Relaxed structures: Fd-3m Si(111) on Fm-3m CaTe(100)

5 cells of Si(111) on 3 of CaTe(100), with [1-21] along [001]; the film is strained by −0.6% and −4.4% in the plane and +1.4% along its normal. The learned potential PET-MAD placed the film on the substrate, for up to three pairs of terminations. DFT then relaxed up to 6 Å on each side of the interface, with the rest of the substrate held and the rest of the film rigid, and the same atoms of each slab alone.

The interface (Ca18H5Si80Te18), relaxed in r2SCAN+rVV10:
121
Lattice="4.497 4.497 0 -8.994 4.497 0 0 0 57.6" pbc="T T F"
Te -8.991 4.496 7.062
Te -4.494 4.496 7.062
Te 0.003 4.496 7.062
Ca -2.244 2.248 7.227
Ca -6.741 6.745 7.227
Ca -2.244 6.745 7.227
Te -2.246 2.25 10.32
Ca -8.987 4.5 10.268
Ca -4.49 4.5 10.268
Ca 0.007 4.5 10.268
Te -6.743 6.747 10.32
Te -2.246 6.747 10.32
Te 0 0 13.473
Ca -2.248 2.249 13.473
Ca 2.248 2.249 13.473
Te -4.497 4.497 13.473
Te 0 4.497 13.473
Ca -2.248 6.746 13.473
Ca 0 0 16.653
Te -2.248 2.249 16.653
Te 2.248 2.249 16.653
Ca -4.497 4.497 16.653
Ca 0 4.497 16.653
Te -2.248 6.746 16.653
Ca -2.241 2.244 19.848
Ca 2.249 2.252 19.849
Te -4.496 4.493 19.808
Ca -2.248 6.742 19.776
Te -0.023 0.027 19.873
Te 0.032 4.469 19.871
Te -2.26 6.725 22.776
Ca -4.509 4.475 22.985
Ca -0.097 4.585 23.104
Ca -4.398 8.888 23.108
Te -2.165 2.163 23.405
Te 2.175 2.322 23.404
Si -4.482 4.495 25.888
Si -0.889 5.416 25.856
Si -3.563 8.086 25.861
Si -1.85 1.829 26.068
Si 1.848 2.628 26.068
Si -2.96 6.007 26.741
Si -3.95 2.442 26.823
Si -0.266 3.37 26.751
Si 3.393 4.208 26.755
Si -6.528 5.019 26.823
Si -0.272 3.288 29.123
Si 3.297 4.217 29.126
Si -2.967 6.018 29.093
Si -3.873 2.41 29.158
Si -6.573 5.112 29.158
Si 0.342 1.218 29.973
Si -5.952 3.027 29.975
Si -2.346 3.941 29.957
Si 1.232 4.823 29.973
Si -5.038 6.635 29.957
Si 0.341 1.232 32.315
Si -5.955 3.031 32.315
Si -2.358 3.93 32.315
Si 1.24 4.83 32.315
Si -5.056 6.629 32.315
Si -1.74 1.849 33.144
Si 1.858 2.749 33.144
Si -4.438 4.547 33.144
Si -0.84 5.447 33.144
Si -3.539 8.145 33.144
Si -1.758 1.832 35.494
Si 1.84 2.731 35.494
Si -4.456 4.53 35.494
Si -0.859 5.429 35.494
Si -3.557 8.128 35.494
Si -3.838 2.449 36.323
Si -0.241 3.348 36.323
Si 3.357 4.248 36.323
Si -6.537 5.147 36.323
Si -2.939 6.046 36.323
Si -3.857 2.431 38.673
Si -0.259 3.331 38.673
Si 3.338 4.23 38.673
Si -6.555 5.13 38.673
Si -2.957 6.029 38.673
Si 0.359 1.25 39.503
Si -5.937 3.048 39.503
Si -2.34 3.948 39.503
Si 1.258 4.847 39.503
Si -5.038 6.646 39.503
Si 0.341 1.232 41.853
Si -5.955 3.031 41.853
Si -2.358 3.93 41.853
Si 1.24 4.83 41.853
Si -5.056 6.629 41.853
Si -1.74 1.849 42.682
Si 1.858 2.749 42.682
Si -4.438 4.547 42.682
Si -0.84 5.447 42.682
Si -3.539 8.145 42.682
Si -1.736 1.856 45.025
Si 1.861 2.755 45.025
Si -4.434 4.554 45.025
Si -0.837 5.453 45.025
Si -3.535 8.151 45.025
Si -3.815 2.477 45.85
Si -0.217 3.376 45.85
Si 3.38 4.276 45.85
Si -6.513 5.175 45.85
Si -2.915 6.074 45.85
Si -3.824 2.479 48.193
Si -0.226 3.378 48.193
Si 3.372 4.277 48.193
Si -6.522 5.177 48.193
Si -2.924 6.076 48.193
Si 0.395 1.301 48.993
Si -5.901 3.099 48.993
Si -2.304 3.999 48.993
Si 1.294 4.898 48.993
Si -5.002 6.697 48.993
H 0.401 1.309 50.487
H -5.894 3.108 50.487
H -2.297 4.008 50.487
H 1.301 4.907 50.487
H -4.995 6.706 50.487

The strained slab of Fd-3m Si(111) alone (H5Si80), relaxed in r2SCAN+rVV10:
85
Lattice="4.497 4.497 0 -8.994 4.497 0 0 0 38.4" pbc="T T F"
Si -0.952 5.385 6.641
Si -3.573 8.005 6.64
Si -1.79 1.755 7.707
Si 1.79 2.673 7.711
Si -4.45 4.509 7.696
Si -4.019 2.261 7.86
Si -0.34 3.504 7.905
Si 3.538 4.124 7.901
Si -6.699 4.942 7.856
Si -2.842 6.116 7.855
Si -2.949 6.019 10.224
Si -3.858 2.417 10.261
Si -0.26 3.326 10.287
Si 3.35 4.212 10.283
Si -6.554 5.112 10.259
Si 0.367 1.244 11.104
Si -5.938 3.033 11.109
Si -2.351 3.949 11.092
Si 1.269 4.841 11.104
Si -5.021 6.618 11.09
Si 0.351 1.23 13.45
Si -5.944 3.029 13.45
Si -2.347 3.929 13.45
Si 1.251 4.828 13.45
Si -5.045 6.627 13.45
Si -1.729 1.848 14.28
Si 1.869 2.747 14.28
Si -4.427 4.546 14.28
Si -0.829 5.445 14.28
Si -3.528 8.143 14.28
Si -1.747 1.83 16.63
Si 1.851 2.729 16.63
Si -4.445 4.528 16.63
Si -0.848 5.428 16.63
Si -3.546 8.126 16.63
Si -3.828 2.447 17.459
Si -0.23 3.347 17.459
Si 3.368 4.246 17.459
Si -6.526 5.145 17.459
Si -2.928 6.045 17.459
Si -3.846 2.43 19.809
Si -0.248 3.329 19.809
Si 3.349 4.228 19.809
Si -6.544 5.128 19.809
Si -2.946 6.027 19.809
Si 0.37 1.248 20.638
Si -5.926 3.047 20.638
Si -2.329 3.946 20.638
Si 1.269 4.846 20.638
Si -5.027 6.644 20.638
Si 0.351 1.23 22.988
Si -5.944 3.029 22.988
Si -2.347 3.929 22.988
Si 1.251 4.828 22.988
Si -5.045 6.627 22.988
Si -1.729 1.848 23.817
Si 1.869 2.747 23.817
Si -4.427 4.546 23.817
Si -0.829 5.445 23.817
Si -3.528 8.143 23.817
Si -1.725 1.854 26.161
Si 1.872 2.753 26.161
Si -4.423 4.552 26.161
Si -0.826 5.452 26.161
Si -3.524 8.15 26.161
Si -3.804 2.475 26.985
Si -0.206 3.375 26.985
Si 3.391 4.274 26.985
Si -6.502 5.173 26.985
Si -2.904 6.073 26.985
Si -3.813 2.477 29.328
Si -0.215 3.376 29.328
Si 3.383 4.276 29.328
Si -6.511 5.175 29.328
Si -2.913 6.075 29.328
Si 0.406 1.299 30.129
Si -5.89 3.098 30.129
Si -2.293 3.997 30.129
Si 1.305 4.896 30.129
Si -4.991 6.695 30.129
H 0.412 1.308 31.622
H -5.883 3.106 31.622
H -2.286 4.006 31.622
H 1.312 4.905 31.622
H -4.984 6.704 31.622
